Relaxed structures from a DFT study of N at the (11-22)[1-100] symmetric tilt grain boundary in hcp Ru

They can include metastable forms and reference structures, such as a clean host or a free molecule. Learned potentials proposed many of the starting structures, and made any amorphous part.

A bicrystal and its third vector (NRu176), relaxed in r2SCAN:
177
Lattice="9.3673 5.0477 0 0 10.0955 0 0.0001 0 25.4297" pbc="T T T"
Ru 0.764 2.329 0
Ru 1.579 4.852 0
Ru 6.264 4.854 0
Ru 0.763 7.375 0
Ru 5.448 7.375 0
Ru 1.58 9.901 0
Ru 6.264 9.9 0
Ru 5.448 12.424 0
Ru 3.111 3.064 1.25
Ru 3.916 5.587 1.25
Ru 8.6 5.588 1.25
Ru 3.112 8.112 1.249
Ru 7.795 8.111 1.249
Ru 3.917 10.636 1.25
Ru 8.6 10.635 1.25
Ru 7.794 13.158 1.249
Ru 1.581 1.249 2.324
Ru 0.763 3.773 2.323
Ru 5.447 3.774 2.323
Ru 1.581 6.298 2.323
Ru 6.266 6.297 2.324
Ru 0.763 8.822 2.324
Ru 5.446 8.821 2.324
Ru 6.264 11.345 2.324
Ru 3.119 4.497 3.505
Ru 7.804 4.495 3.506
Ru 3.909 7.02 3.506
Ru 8.592 7.021 3.506
Ru 3.119 9.542 3.506
Ru 7.802 9.544 3.506
Ru 3.908 12.067 3.507
Ru 8.592 12.067 3.507
Ru 1.562 2.693 4.621
Ru 0.784 5.217 4.622
Ru 5.467 5.217 4.624
Ru 1.563 7.739 4.622
Ru 6.246 7.74 4.623
Ru 0.782 10.259 4.624
Ru 5.466 10.262 4.624
Ru 6.245 12.786 4.622
Ru 3.907 3.431 5.784
Ru 3.121 5.957 5.782
Ru 7.804 5.952 5.787
Ru 3.905 8.476 5.786
Ru 8.59 8.477 5.784
Ru 3.121 11.002 5.786
Ru 7.804 11.003 5.784
Ru 8.588 13.525 5.784
Ru 0.783 1.616 6.904
Ru 1.566 4.139 6.905
Ru 6.247 4.141 6.908
Ru 0.778 6.658 6.899
Ru 5.463 6.664 6.906
Ru 1.566 9.189 6.904
Ru 6.249 9.188 6.907
Ru 5.465 11.715 6.906
Ru 3.123 2.354 8.061
Ru 3.901 4.879 8.07
Ru 8.586 4.88 8.071
Ru 3.122 7.408 8.075
Ru 7.805 7.405 8.066
Ru 3.902 9.928 8.069
Ru 8.586 9.929 8.066
Ru 7.807 12.452 8.066
Ru 0.769 3.074 9.171
Ru 5.458 3.078 9.183
Ru 1.564 5.598 9.187
Ru 6.252 5.602 9.189
Ru 0.786 8.114 9.172
Ru 5.457 8.123 9.193
Ru 1.562 10.647 9.185
Ru 6.256 10.648 9.189
Ru 3.94 11.384 10.338
Ru 3.126 3.811 10.371
Ru 3.924 6.319 10.381
Ru 8.577 6.338 10.357
Ru 3.113 8.833 10.367
Ru 7.799 8.84 10.367
Ru 8.604 11.351 10.378
Ru 7.778 13.888 10.373
Ru 1.563 2.06 11.387
Ru 0.679 9.45 11.412
Ru 5.47 9.545 11.432
Ru 0.774 4.514 11.461
Ru 5.465 4.516 11.454
Ru 1.577 7.015 11.455
Ru 6.266 7.038 11.457
Ru 6.256 12.074 11.452
Ru 3.976 2.764 12.715
Ru 3.128 5.247 12.715
Ru 7.768 5.215 12.715
Ru 3.941 7.769 12.715
Ru 8.584 7.777 12.715
Ru 3.354 10.35 12.716
Ru 7.775 10.283 12.715
N 1.479 10.682 12.715
Ru 8.569 12.766 12.715
Ru 1.563 2.06 14.044
Ru 0.774 4.514 13.969
Ru 5.465 4.516 13.976
Ru 1.577 7.015 13.975
Ru 6.266 7.038 13.973
Ru 0.679 9.451 14.019
Ru 5.47 9.545 13.999
Ru 6.256 12.074 13.978
Ru 3.924 6.319 15.049
Ru 3.126 3.811 15.059
Ru 8.577 6.338 15.074
Ru 3.113 8.833 15.064
Ru 7.799 8.84 15.064
Ru 3.941 11.384 15.093
Ru 8.604 11.351 15.052
Ru 7.778 13.888 15.057
Ru 5.458 3.078 16.247
Ru 1.564 5.598 16.243
Ru 6.252 5.602 16.242
Ru 5.457 8.123 16.237
Ru 1.562 10.647 16.245
Ru 6.256 10.648 16.241
Ru 0.769 3.074 16.259
Ru 0.786 8.114 16.258
Ru 3.123 2.354 17.369
Ru 3.901 4.879 17.36
Ru 8.587 4.88 17.359
Ru 3.122 7.408 17.355
Ru 7.805 7.405 17.364
Ru 3.902 9.928 17.361
Ru 8.586 9.929 17.364
Ru 7.807 12.452 17.364
Ru 0.783 1.616 18.526
Ru 1.566 4.139 18.525
Ru 6.247 4.141 18.523
Ru 0.779 6.658 18.531
Ru 5.463 6.664 18.524
Ru 1.566 9.189 18.527
Ru 6.249 9.188 18.524
Ru 5.465 11.715 18.524
Ru 3.907 3.431 19.646
Ru 3.121 5.957 19.649
Ru 7.804 5.952 19.644
Ru 3.906 8.476 19.644
Ru 8.59 8.477 19.646
Ru 3.121 11.002 19.644
Ru 7.804 11.002 19.647
Ru 8.588 13.525 19.646
Ru 1.562 2.693 20.809
Ru 0.784 5.217 20.808
Ru 5.467 5.217 20.806
Ru 1.563 7.739 20.809
Ru 6.246 7.74 20.807
Ru 0.782 10.259 20.807
Ru 5.466 10.262 20.807
Ru 6.245 12.786 20.808
Ru 3.119 4.497 21.926
Ru 7.804 4.495 21.924
Ru 3.909 7.02 21.925
Ru 8.592 7.021 21.924
Ru 3.119 9.542 21.924
Ru 7.803 9.544 21.924
Ru 3.908 12.067 21.923
Ru 8.593 12.067 21.924
Ru 1.581 1.249 23.106
Ru 0.763 3.773 23.107
Ru 5.447 3.774 23.107
Ru 1.581 6.298 23.107
Ru 6.266 6.297 23.106
Ru 0.763 8.822 23.106
Ru 5.446 8.821 23.106
Ru 6.264 11.345 23.106
Ru 3.112 3.064 24.181
Ru 3.916 5.587 24.181
Ru 8.601 5.588 24.18
Ru 3.112 8.112 24.181
Ru 7.796 8.111 24.181
Ru 3.917 10.636 24.181
Ru 8.6 10.635 24.18
Ru 7.794 13.158 24.181

A bicrystal and its third vector (NRu44), relaxed in r2SCAN:
45
Lattice="4.6836 0 0 0 5.0477 0 0.0001 0 25.6009" pbc="T T T"
Ru 0.764 2.333 0
Ru 1.577 4.86 0
Ru 3.914 0.542 1.25
Ru 3.108 3.066 1.25
Ru 1.577 1.252 2.326
Ru 0.761 3.776 2.322
Ru 3.906 1.974 3.507
Ru 3.117 4.497 3.505
Ru 0.781 0.168 4.628
Ru 1.559 2.693 4.622
Ru 3.116 0.91 5.783
Ru 3.902 3.432 5.782
Ru 0.781 1.619 6.903
Ru 1.563 4.147 6.909
Ru 3.118 2.366 8.065
Ru 3.894 4.886 8.072
Ru 1.564 0.562 9.19
Ru 0.766 3.077 9.167
Ru 3.909 1.282 10.365
Ru 3.14 3.793 10.371
Ru 1.567 2.048 11.413
Ru 0.732 4.434 11.458
Ru 3.262 0.148 12.801
N 1.431 0.659 12.801
Ru 3.946 2.707 12.801
Ru 0.732 4.434 14.144
Ru 1.567 2.048 14.189
Ru 3.909 1.281 15.237
Ru 3.141 3.793 15.231
Ru 1.564 0.562 16.411
Ru 0.766 3.077 16.434
Ru 3.118 2.365 17.537
Ru 3.895 4.885 17.53
Ru 0.781 1.619 18.698
Ru 1.563 4.146 18.693
Ru 3.117 0.909 19.819
Ru 3.902 3.431 19.819
Ru 0.782 0.168 20.974
Ru 1.559 2.693 20.98
Ru 3.907 1.973 22.095
Ru 3.118 4.497 22.096
Ru 1.577 1.251 23.275
Ru 0.762 3.776 23.28
Ru 3.915 0.541 24.352
Ru 3.109 3.066 24.351
